Relaxed surfaces of Ca4Nb2O9 (P21/c)

Miller indices refer to the conventional cell with roughly a = 9.9 Å, b = 5.6 Å, c = 17.1 Å, beta = 124.0°. A slab's termination, or an adsorbate's site, needn't be the most stable one. Unless it was free, the lattice is the bulk crystal's, which may come from another functional.

A (10-3) slab with F added as an adsorbate (Ca32FNb16O72, net moment 1 μB), relaxed in HSE06+D4 with the first 80 atoms held:
121
Lattice="5.5221 0 0 0 24.4358 0 0 0 25.8494" pbc="T T F"
O 0.696 20.605 5.929
O 1.164 10.948 5.962
O 5.386 7.986 6.108
O 3.646 22.5 6.155
O 0.516 3.854 6.642
Nb 0.091 9.683 6.733
O 5.08 15.89 6.681
Nb 5.275 21.928 6.813
Ca 2.657 3.482 6.908
Ca 2.839 16.074 6.92
Ca 2.617 20.408 7.09
O 4.248 1.736 7.236
Ca 0.118 6.024 7.331
Ca 2.614 12.18 7.258
O 3.186 18.237 7.275
O 3.987 10.388 7.352
Ca 2.793 24.379 7.379
O 2.344 6.392 7.619
O 0.798 23.25 7.594
O 1.685 14.251 7.682
Ca 5.404 18.43 7.655
O 4.623 20.817 8.13
O 1.578 1.771 8.195
Nb 5.462 2.81 8.159
O 4.468 13.405 8.242
Nb 0.013 14.972 8.242
O 4.057 4.228 8.442
Ca 2.941 8.549 8.391
O 0.862 9.467 8.434
O 1.174 16.784 8.684
O 1.665 19.549 8.968
O 3.853 16.11 9.082
O 1.341 4.386 9.209
O 4.49 6.809 9.209
Nb 2.694 17.975 9.329
Nb 2.842 5.695 9.379
Ca 5.36 11.527 9.448
O 3.429 23.773 9.422
O 2.113 11.943 9.51
Ca 0.158 24.343 9.647
O 4.403 18.637 9.859
O 5.059 2.105 10.046
Ca 2.792 14.175 9.998
Ca 0.049 20.637 10.215
O 3.712 9.767 10.302
O 0.482 14.617 10.292
Ca 2.755 2.575 10.388
O 1.89 7.06 10.366
Ca 0.047 8.392 10.356
O 1.133 22.59 10.721
Ca 5.453 16.883 10.935
O 3.447 4.795 11.001
Ca 0.107 5.254 11.006
O 2.099 17.744 11.123
Nb 2.856 23.25 11.141
Nb 2.666 11.121 11.172
O 4.274 12.385 11.245
O 3.796 21.64 11.318
O 1.662 0.707 11.39
O 1.095 10.068 11.409
O 3.856 14.979 11.941
O 1.035 3.407 12.031
O 4.423 24.341 11.959
O 1.512 12.663 12.105
Nb 0.095 1.797 12.209
O 4.86 7.304 12.227
Nb 5.427 13.927 12.177
Ca 2.868 19.793 12.344
O 0.686 20.253 12.349
Ca 2.691 8.165 12.415
O 3.894 2.457 12.629
O 0.951 15.281 13.048
Ca 2.808 16.655 12.993
O 4.652 17.987 12.983
Ca 5.516 22.472 12.961
Ca 2.81 4.411 13.134
O 3.243 10.43 13.057
O 2.298 22.942 13.303
Ca 0.031 10.873 13.351
O 1.642 6.411 13.491
Ca 2.913 0.765 13.73
O 4.889 13.123 13.825
O 0.64 1.262 13.903
Ca 2.616 13.48 13.878
Nb 5.464 7.071 14.006
Nb 0.132 19.328 14.017
O 1.746 18.273 14.116
O 1.101 8.947 14.244
O 4 20.589 14.222
O 4.441 5.512 14.342
O 3.939 8.259 14.666
O 3.539 15.56 14.91
Ca 0.113 16.396 14.889
O 1.228 20.855 14.988
Nb 2.77 22.24 15.006
O 4.414 23.203 14.999
Nb 2.766 10.063 15.092
O 1.716 11.635 15.083
O 1.859 4.22 15.178
O 4.436 10.785 15.637
O 5.089 18.487 15.632
O 3.573 1.869 15.744
Ca 2.657 6.582 15.68
O 0.44 6.817 16.029
O 1.164 14.662 16.04
Ca 2.915 18.88 16.01
O 1.764 23.366 16.005
Ca 5.379 12.821 16.089
Ca 5.518 0.68 16.16
Ca 5.388 4.644 16.215
Ca 0.073 8.966 16.396
Nb 2.525 3.172 16.52
Nb 2.809 15.314 16.616
O 3.496 21.029 16.568
O 2.297 9.2 16.651
Ca 0.042 21.976 16.67
O 0.903 2.64 17.178
O 3.44 4.558 17.323
O 3.868 14.024 17.325
O 2.659 16.997 17.269
F 5.106 23.723 17.798
